Relaxed surfaces of Se7Nb8Ta8Pb (P4mm)

Miller indices refer to the conventional cell with roughly a = 6.8 Å, c = 9.9 Å. A slab's termination, or an adsorbate's site, needn't be the most stable one. Unless it was free, the lattice is the bulk crystal's, which may come from another functional.

A (001) slab (8 Nb, 1 Pb, 7 Se and 8 Ta atoms), relaxed in RPBE with the first 12 atoms held:
24
Lattice="6.8322 0 0 0 6.8322 0 0 0 22.7952" pbc="T T F"
Pb 0 0 6.203
Se 3.416 3.416 6.757
Se 3.416 0 6.869
Se 0 3.416 6.869
Nb 1.729 1.729 8.019
Nb 5.103 1.729 8.019
Nb 1.729 5.103 8.019
Nb 5.103 5.103 8.019
Ta 0 0 9.633
Ta 3.416 0 9.685
Ta 0 3.416 9.685
Ta 3.416 3.416 9.655
Ta 1.704 1.704 11.226
Ta 5.128 1.704 11.226
Ta 1.704 5.128 11.226
Ta 5.128 5.128 11.226
Nb 0 0 12.88
Nb 3.416 0 12.884
Nb 0 3.416 12.884
Nb 3.416 3.416 12.889
Se 1.711 1.711 14.093
Se 5.121 1.711 14.093
Se 1.711 5.121 14.093
Se 5.121 5.121 14.093

A (001) slab with H added as an adsorbate (1 H, 8 Nb, 1 Pb, 7 Se and 8 Ta atoms), relaxed in RPBE with the first 12 atoms held:
25
Lattice="6.8322 0 0 0 6.8322 0 0 0 22.7952" pbc="T T F"
Se 1.711 1.711 6.202
Se 5.121 1.711 6.202
Se 1.711 5.121 6.202
Se 5.121 5.121 6.202
Nb 0 0 7.415
Nb 3.416 0 7.411
Nb 0 3.416 7.411
Nb 3.416 3.416 7.406
Ta 1.704 1.704 9.069
Ta 5.128 1.704 9.069
Ta 1.704 5.128 9.069
Ta 5.128 5.128 9.069
Ta 3.414 0.003 10.609
Ta 0.003 3.414 10.609
Ta 3.419 3.419 10.648
Ta 0.001 0.001 10.678
Nb 5.082 5.082 12.217
Nb 5.103 1.723 12.297
Nb 1.724 5.103 12.297
Nb 1.717 1.717 12.38
Se 6.796 3.438 13.401
Se 3.438 6.796 13.401
Se 3.417 3.417 13.543
H 1.499 1.499 14.23
Pb 6.816 6.816 14.223

A (001) slab with H added as an adsorbate (1 H, 8 Nb, 1 Pb, 7 Se and 8 Ta atoms), relaxed in RPBE with the first 12 atoms held:
25
Lattice="6.8322 0 0 0 6.8322 0 0 0 22.7952" pbc="T T F"
Pb 0 0 6.203
Se 3.416 3.416 6.757
Se 3.416 0 6.869
Se 0 3.416 6.869
Nb 1.729 1.729 8.019
Nb 5.103 1.729 8.019
Nb 1.729 5.103 8.019
Nb 5.103 5.103 8.019
Ta 0 0 9.633
Ta 3.416 0 9.685
Ta 0 3.416 9.685
Ta 3.416 3.416 9.655
Ta 1.703 1.703 11.235
Ta 5.129 1.703 11.235
Ta 1.703 5.129 11.235
Ta 5.129 5.129 11.235
Nb 3.416 0 12.913
Nb 0 3.416 12.913
Nb 3.416 3.416 12.858
Nb 0 0 13.054
Se 1.733 1.733 14.097
Se 5.099 1.733 14.097
Se 1.733 5.099 14.097
Se 5.099 5.099 14.097
H 0 0 14.862

A (001) slab with H added as an adsorbate (1 H, 8 Nb, 1 Pb, 7 Se and 8 Ta atoms), relaxed in RPBE with the first 12 atoms held:
25
Lattice="6.8322 0 0 0 6.8322 0 0 0 22.7952" pbc="T T F"
Se 1.711 1.711 6.202
Se 5.121 1.711 6.202
Se 1.711 5.121 6.202
Se 5.121 5.121 6.202
Nb 0 0 7.415
Nb 3.416 0 7.411
Nb 0 3.416 7.411
Nb 3.416 3.416 7.406
Ta 1.704 1.704 9.069
Ta 5.128 1.704 9.069
Ta 1.704 5.128 9.069
Ta 5.128 5.128 9.069
Ta 3.414 0 10.627
Ta 3.489 3.416 10.641
Ta 6.769 3.416 10.617
Ta 0.003 0 10.681
H 1.708 3.416 11.322
Nb 1.73 1.717 12.318
Nb 5.105 1.723 12.291
Nb 1.73 5.115 12.318
Nb 5.105 5.11 12.291
Se 3.422 0 13.456
Se 6.808 3.416 13.485
Se 3.434 3.416 13.591
Pb 6.827 0 14.144

A (001) slab (8 Nb, 1 Pb, 7 Se and 8 Ta atoms), relaxed in RPBE with the first 12 atoms held:
24
Lattice="6.8322 0 0 0 6.8322 0 0 0 22.7952" pbc="T T F"
Se 1.711 1.711 6.202
Se 5.121 1.711 6.202
Se 1.711 5.121 6.202
Se 5.121 5.121 6.202
Nb 0 0 7.415
Nb 3.416 0 7.411
Nb 0 3.416 7.411
Nb 3.416 3.416 7.406
Ta 1.704 1.704 9.069
Ta 5.128 1.704 9.069
Ta 1.704 5.128 9.069
Ta 5.128 5.128 9.069
Ta 3.416 -0.001 10.61
Ta 0 3.416 10.61
Ta 3.416 3.416 10.641
Ta 0 -0.001 10.663
Nb 1.729 1.729 12.277
Nb 5.102 1.729 12.277
Nb 1.73 5.102 12.278
Nb 5.102 5.101 12.279
Se 3.416 0 13.422
Se 0 3.415 13.422
Se 3.416 3.415 13.537
Pb 0 0.001 14.088
